Relaxed structures: Pnma SrCO3(001) on I-42d CuGaS2(101)

2 cells of SrCO3(001) on 2 of CuGaS2(101), with [010] along [010]; the film is strained by +3.9% and −0.8% in the plane and −1.4% along its normal. The learned potential PET-MAD placed the film on the substrate, for up to three pairs of terminations. DFT then relaxed up to 6 Å on each side of the interface, with the rest of the substrate held and the rest of the film rigid, and the same atoms of each slab alone.

The interface (20 C, 20 Cu, 20 Ga, 60 O, 40 S and 20 Sr atoms), relaxed in r2SCAN+rVV10:
180
Lattice="5.3055 0 0 0 11.7306 0 0 0 57.6" pbc="T T F"
S 3.659 1.563 6.888
S 1.006 7.428 6.888
Cu 5.232 0.267 7.442
Cu 2.58 6.132 7.442
Cu 5.001 2.854 8.094
Cu 2.348 8.719 8.094
S 4.074 4.95 8.394
S 1.421 10.816 8.394
Ga 2.738 0.956 8.845
Ga 0.085 6.821 8.845
S 1.361 2.685 9.551
S 4.013 8.55 9.551
Ga 2.645 4.486 10.14
Ga 5.298 10.351 10.14
S 3.971 0.38 10.725
S 1.318 6.245 10.725
Cu 0.001 2.138 11.302
Cu 2.654 8.004 11.302
S 3.982 3.899 11.901
S 1.329 9.764 11.901
Cu 0 5.665 12.493
Cu 2.653 11.53 12.493
S 1.326 1.565 13.082
S 3.979 7.43 13.082
Ga 2.653 3.332 13.676
Ga 0 9.197 13.676
S 1.324 5.098 14.267
S 3.977 10.964 14.267
Ga 0 0.999 14.859
Ga 2.653 6.865 14.859
S 3.979 2.767 15.452
S 1.326 8.632 15.452
Cu 0 4.532 16.042
Cu 2.653 10.397 16.042
S 1.329 0.433 16.633
S 3.982 6.298 16.633
Cu 2.653 2.199 17.225
Cu 0 8.065 17.225
S 1.326 3.964 17.814
S 3.979 9.83 17.814
Ga 2.653 5.732 18.408
Ga 0 11.597 18.408
S 3.977 1.633 18.999
S 1.324 7.498 18.999
Ga 0 3.399 19.591
Ga 2.653 9.264 19.591
S 3.979 5.166 20.184
S 1.326 11.032 20.184
Cu 2.653 1.066 20.774
Cu 0 6.931 20.774
S 1.329 2.832 21.365
S 3.982 8.698 21.365
Cu 2.653 4.599 21.957
Cu 0 10.464 21.957
S 3.979 0.499 22.546
S 1.326 6.364 22.546
Ga 0 2.266 23.139
Ga 2.653 8.131 23.139
S 3.977 4.032 23.731
S 1.324 9.898 23.731
Ga 0.028 5.773 24.326
Ga 2.643 11.681 24.318
S 1.317 1.708 24.929
S 4 7.544 24.899
Cu 2.693 3.436 25.546
Cu 5.29 9.33 25.536
S 1.357 5.217 26.089
S 3.983 11.129 26.077
Cu 5.3 1.159 26.724
Cu 2.752 6.929 26.74
S 1.482 8.778 27.158
S 3.941 2.875 27.379
Ga 0.055 4.609 27.876
Ga 2.657 10.662 27.899
Ga 4.918 8.368 28.262
S 1.322 0.632 28.513
S 4.029 6.361 28.553
Ga 2.56 2.461 29.196
S 3.987 9.893 29.523
S 1.224 4.147 29.7
O 3.395 1.857 30.811
Sr 0.124 0.374 31.312
O 2.732 7.414 31.346
Sr 0.116 6.472 31.585
C 2.97 1.879 32.09
O 3.905 4.679 32.338
O 1.712 10.657 32.347
O 1.744 1.988 32.362
O 3.952 10.596 32.427
O 1.681 4.91 32.591
C 2.751 7.578 32.593
O 3.878 1.705 32.969
C 2.81 10.549 33.007
C 2.84 4.65 33.06
O 3.88 7.583 33.262
O 1.649 7.668 33.282
Sr 0.163 3.575 34.065
Sr 0.157 9.449 34.136
O 2.94 4.327 34.315
O 2.765 10.382 34.286
Sr 2.873 0.79 35.523
O 0.193 5.69 35.479
Sr 2.819 6.638 35.474
O 0.182 11.616 35.481
O 1.31 2.701 36.295
O 4.371 2.704 36.297
O 1.31 8.566 36.295
O 4.371 8.569 36.297
C 0.188 5.626 36.758
C 0.188 11.491 36.758
C 0.189 2.692 36.951
C 0.189 8.558 36.951
O 1.309 5.632 37.413
O 4.373 5.634 37.413
O 1.309 11.498 37.413
O 4.373 11.499 37.413
O 0.187 2.746 38.235
Sr 2.84 3.693 38.213
O 0.187 8.611 38.235
Sr 2.84 9.558 38.213
Sr 0.189 0.633 39.639
O 2.841 1.582 39.619
Sr 0.189 6.498 39.639
O 2.841 7.447 39.619
O 1.717 4.557 40.435
O 3.963 4.563 40.439
O 1.717 10.423 40.435
O 3.963 10.428 40.439
C 2.837 1.633 40.903
C 2.837 7.498 40.903
C 2.841 4.563 41.093
C 2.841 10.428 41.093
O 1.715 1.626 41.561
O 3.962 1.63 41.556
O 1.715 7.492 41.561
O 3.962 7.495 41.556
Sr 0.189 3.569 42.356
O 2.841 4.518 42.377
Sr 0.189 9.435 42.356
O 2.841 10.383 42.377
Sr 2.84 0.764 43.783
O 0.189 5.68 43.761
Sr 2.84 6.629 43.783
O 0.189 11.545 43.761
O 1.31 2.701 44.581
O 4.371 2.704 44.583
O 1.31 8.566 44.581
O 4.371 8.569 44.583
C 0.188 5.626 45.044
C 0.188 11.491 45.044
C 0.189 2.692 45.237
C 0.189 8.558 45.237
O 1.309 5.632 45.699
O 4.373 5.634 45.699
O 1.309 11.498 45.699
O 4.373 11.499 45.699
O 0.19 2.762 46.515
Sr 2.842 3.698 46.501
O 0.19 8.627 46.515
Sr 2.842 9.564 46.501
Sr 0.19 0.638 47.894
O 2.84 1.564 47.876
Sr 0.19 6.504 47.894
O 2.84 7.429 47.876
O 1.73 4.602 48.762
O 3.957 4.605 48.767
O 1.73 10.468 48.762
O 3.957 10.47 48.767
C 2.841 1.646 49.166
C 2.841 7.511 49.166
C 2.842 4.546 49.441
C 2.842 10.411 49.441
O 1.715 1.671 49.79
O 3.97 1.676 49.786
O 1.715 7.536 49.79
O 3.97 7.541 49.786
Sr 0.193 3.485 50.373
Sr 0.193 9.35 50.373
O 2.839 4.356 50.69
O 2.839 10.221 50.69

The strained slab of Pnma SrCO3(001) alone (20 C, 60 O and 20 Sr atoms), relaxed in r2SCAN+rVV10:
100
Lattice="5.3055 0 0 0 11.7306 0 0 0 33.6" pbc="T T F"
O 2.844 1.433 7.112
O 2.844 7.298 7.112
Sr 0.193 0.554 7.409
Sr 0.193 6.419 7.409
O 1.716 4.607 8.014
O 3.974 4.608 8.015
O 1.716 10.472 8.014
O 3.974 10.473 8.015
C 2.845 1.611 8.363
C 2.845 7.476 8.364
C 2.845 4.574 8.635
C 2.845 10.439 8.635
O 1.729 1.663 9.04
O 3.961 1.664 9.039
O 1.73 7.528 9.04
O 3.961 7.529 9.039
Sr 0.192 3.568 9.901
O 2.845 4.483 9.927
Sr 0.192 9.434 9.901
O 2.844 10.348 9.927
Sr 2.846 0.76 11.285
O 0.192 5.692 11.281
Sr 2.846 6.625 11.285
O 0.192 11.557 11.281
O 1.314 2.695 12.097
O 4.375 2.698 12.1
O 1.314 8.56 12.097
O 4.375 8.563 12.1
C 0.192 5.62 12.561
C 0.192 11.485 12.561
C 0.193 2.687 12.753
C 0.193 8.552 12.753
O 1.313 5.627 13.216
O 4.377 5.628 13.216
O 1.313 11.492 13.216
O 4.377 11.493 13.216
O 0.191 2.74 14.038
Sr 2.844 3.687 14.016
O 0.191 8.605 14.038
Sr 2.844 9.552 14.016
Sr 0.193 0.627 15.441
O 2.845 1.576 15.422
Sr 0.193 6.493 15.441
O 2.845 7.442 15.422
O 1.722 4.551 16.238
O 3.967 4.557 16.242
O 1.722 10.417 16.238
O 3.967 10.422 16.242
C 2.842 1.627 16.706
C 2.842 7.492 16.706
C 2.845 4.557 16.895
C 2.845 10.422 16.895
O 1.719 1.621 17.363
O 3.966 1.624 17.359
O 1.719 7.486 17.363
O 3.966 7.489 17.359
Sr 0.193 3.563 18.159
O 2.845 4.512 18.179
Sr 0.193 9.429 18.159
O 2.845 10.377 18.179
Sr 2.845 0.758 19.585
O 0.193 5.674 19.563
Sr 2.845 6.623 19.585
O 0.193 11.539 19.563
O 1.314 2.695 20.383
O 4.375 2.698 20.385
O 1.314 8.56 20.383
O 4.375 8.563 20.385
C 0.192 5.62 20.847
C 0.192 11.485 20.847
C 0.193 2.687 21.039
C 0.193 8.552 21.039
O 1.313 5.627 21.502
O 4.377 5.628 21.502
O 1.313 11.492 21.502
O 4.377 11.493 21.502
O 0.194 2.756 22.318
Sr 2.846 3.692 22.303
O 0.194 8.622 22.318
Sr 2.846 9.558 22.303
Sr 0.194 0.632 23.696
O 2.844 1.558 23.679
Sr 0.194 6.498 23.696
O 2.844 7.423 23.679
O 1.734 4.596 24.565
O 3.961 4.599 24.57
O 1.734 10.462 24.565
O 3.961 10.464 24.57
C 2.845 1.64 24.968
C 2.845 7.505 24.968
C 2.846 4.54 25.244
C 2.846 10.406 25.244
O 1.719 1.665 25.593
O 3.974 1.67 25.588
O 1.719 7.53 25.593
O 3.974 7.536 25.588
Sr 0.197 3.479 26.176
Sr 0.197 9.344 26.176
O 2.843 4.35 26.492
O 2.843 10.216 26.492

The interface (20 C, 20 Cu, 20 Ga, 60 O, 40 S and 20 Sr atoms), relaxed in r2SCAN+rVV10:
180
Lattice="5.3055 0 0 0 11.7306 0 0 0 57.6" pbc="T T F"
S 3.98 5.031 6.927
S 1.327 10.896 6.927
S 1.266 2.735 7.914
S 3.919 8.601 7.914
Ga 2.272 0.771 8.052
Ga 4.925 6.636 8.052
Ga 2.645 4.394 8.607
Ga 5.298 10.259 8.607
S 4.054 0.371 9.335
S 1.401 6.236 9.335
Cu 0.099 2.175 9.795
Cu 2.752 8.04 9.795
S 3.967 3.873 10.437
S 1.314 9.738 10.437
Cu 5.272 5.646 11.018
Cu 2.62 11.511 11.018
S 1.327 1.569 11.63
S 3.98 7.435 11.63
Ga 2.653 3.332 12.219
Ga 0 9.197 12.219
S 1.324 5.098 12.81
S 3.977 10.964 12.81
Ga 0 0.999 13.402
Ga 2.653 6.865 13.402
S 3.979 2.767 13.996
S 1.326 8.632 13.996
Cu 0 4.532 14.585
Cu 2.653 10.397 14.585
S 1.329 0.433 15.176
S 3.982 6.298 15.176
Cu 2.653 2.199 15.768
Cu 0 8.065 15.768
S 1.326 3.964 16.357
S 3.979 9.83 16.357
Ga 2.653 5.732 16.951
Ga 0 11.597 16.951
S 3.977 1.633 17.542
S 1.324 7.498 17.542
Ga 0 3.399 18.134
Ga 2.653 9.264 18.134
S 3.979 5.166 18.727
S 1.326 11.032 18.727
Cu 2.653 1.066 19.317
Cu 0 6.931 19.317
S 1.329 2.832 19.908
S 3.982 8.698 19.908
Cu 2.653 4.599 20.5
Cu 0 10.464 20.5
S 3.979 0.499 21.089
S 1.326 6.364 21.089
Ga 0 2.266 21.683
Ga 2.653 8.131 21.683
S 3.977 4.032 22.274
S 1.324 9.898 22.274
Ga 0 5.798 22.866
Ga 2.653 11.664 22.866
S 1.326 1.701 23.459
S 3.979 7.566 23.459
Cu 2.653 3.466 24.049
Cu 0 9.331 24.049
S 4.001 11.11 24.614
S 1.335 5.229 24.659
Cu 5.279 1.166 25.237
Cu 2.691 6.975 25.266
S 3.951 2.932 25.84
S 1.36 8.76 25.765
Ga 0.006 4.652 26.438
Ga 2.678 10.506 26.376
S 1.379 0.587 26.933
S 4.069 6.467 27.017
Ga 0.149 8.225 27.627
Ga 2.71 2.316 27.683
S 4.04 9.953 28.119
Cu 4.981 0.255 28.245
S 1.284 4.107 28.312
Cu 2.348 6.119 28.336
S 3.732 1.576 29.492
S 1.298 7.733 29.489
Cu 4.951 3.413 29.631
Cu 2.974 9.032 29.933
O 4.119 4.451 31.207
O 4.023 10.104 31.237
Sr 1.436 5.461 31.5
Sr 1.322 11.322 31.457
O 5.135 1.285 32.317
O 2.945 7.188 32.303
O 2.886 1.186 32.431
O 5.185 7.103 32.405
C 4.117 4.287 32.489
C 3.982 10.094 32.531
C 4.035 1.327 32.988
C 4.043 7.213 32.974
O 5.223 4.231 33.147
O 2.997 4.27 33.132
O 2.861 10.102 33.157
O 5.091 10.163 33.186
Sr 1.394 2.383 34.119
Sr 1.379 8.251 34.116
O 4.09 1.534 34.262
O 3.989 7.383 34.257
O 1.389 0.25 35.485
Sr 4.048 5.179 35.481
O 1.384 6.112 35.484
Sr 4.032 11.051 35.492
O 0.264 3.26 36.301
O 2.508 3.263 36.299
O 0.264 9.125 36.301
O 2.508 9.128 36.299
C 1.387 0.338 36.763
C 1.387 6.203 36.763
C 1.387 3.271 36.955
C 1.387 9.137 36.955
O 0.266 0.33 37.418
O 2.508 0.331 37.418
O 0.266 6.195 37.418
O 2.508 6.197 37.418
Sr 4.038 2.271 38.218
O 1.386 3.218 38.24
Sr 4.038 8.136 38.218
O 1.386 9.083 38.24
O 4.04 4.381 39.624
Sr 1.388 5.331 39.643
O 4.04 10.247 39.624
Sr 1.388 11.196 39.643
O 2.916 1.406 40.44
O 5.162 1.401 40.444
O 2.916 7.272 40.44
O 5.162 7.266 40.444
C 4.036 4.331 40.907
C 4.036 10.196 40.907
C 4.039 1.401 41.097
C 4.039 7.266 41.097
O 2.914 4.337 41.565
O 5.16 4.334 41.561
O 2.914 10.203 41.565
O 5.16 10.199 41.561
O 4.039 1.446 42.381
Sr 1.388 2.394 42.361
O 4.039 7.311 42.381
Sr 1.388 8.26 42.361
O 1.388 0.284 43.765
Sr 4.039 5.2 43.787
O 1.388 6.149 43.765
Sr 4.039 11.065 43.787
O 0.264 3.26 44.587
O 2.508 3.263 44.585
O 0.264 9.125 44.587
O 2.508 9.128 44.585
C 1.387 0.338 45.049
C 1.387 6.203 45.049
C 1.387 3.271 45.241
C 1.387 9.137 45.241
O 0.266 0.33 45.704
O 2.508 0.331 45.703
O 0.266 6.195 45.704
O 2.508 6.197 45.703
Sr 4.04 2.265 46.505
O 1.388 3.202 46.52
Sr 4.04 8.131 46.505
O 1.388 9.067 46.52
O 4.038 4.4 47.881
Sr 1.389 5.325 47.898
O 4.038 10.265 47.881
Sr 1.389 11.191 47.898
O 2.928 1.361 48.767
O 5.155 1.359 48.772
O 2.928 7.227 48.767
O 5.155 7.224 48.772
C 4.04 4.318 49.17
C 4.04 10.183 49.17
C 4.041 1.418 49.446
C 4.041 7.283 49.446
O 2.913 4.293 49.795
O 5.169 4.288 49.79
O 2.913 10.158 49.795
O 5.169 10.153 49.79
Sr 1.392 2.479 50.378
Sr 1.392 8.345 50.378
O 4.038 1.608 50.694
O 4.038 7.473 50.694
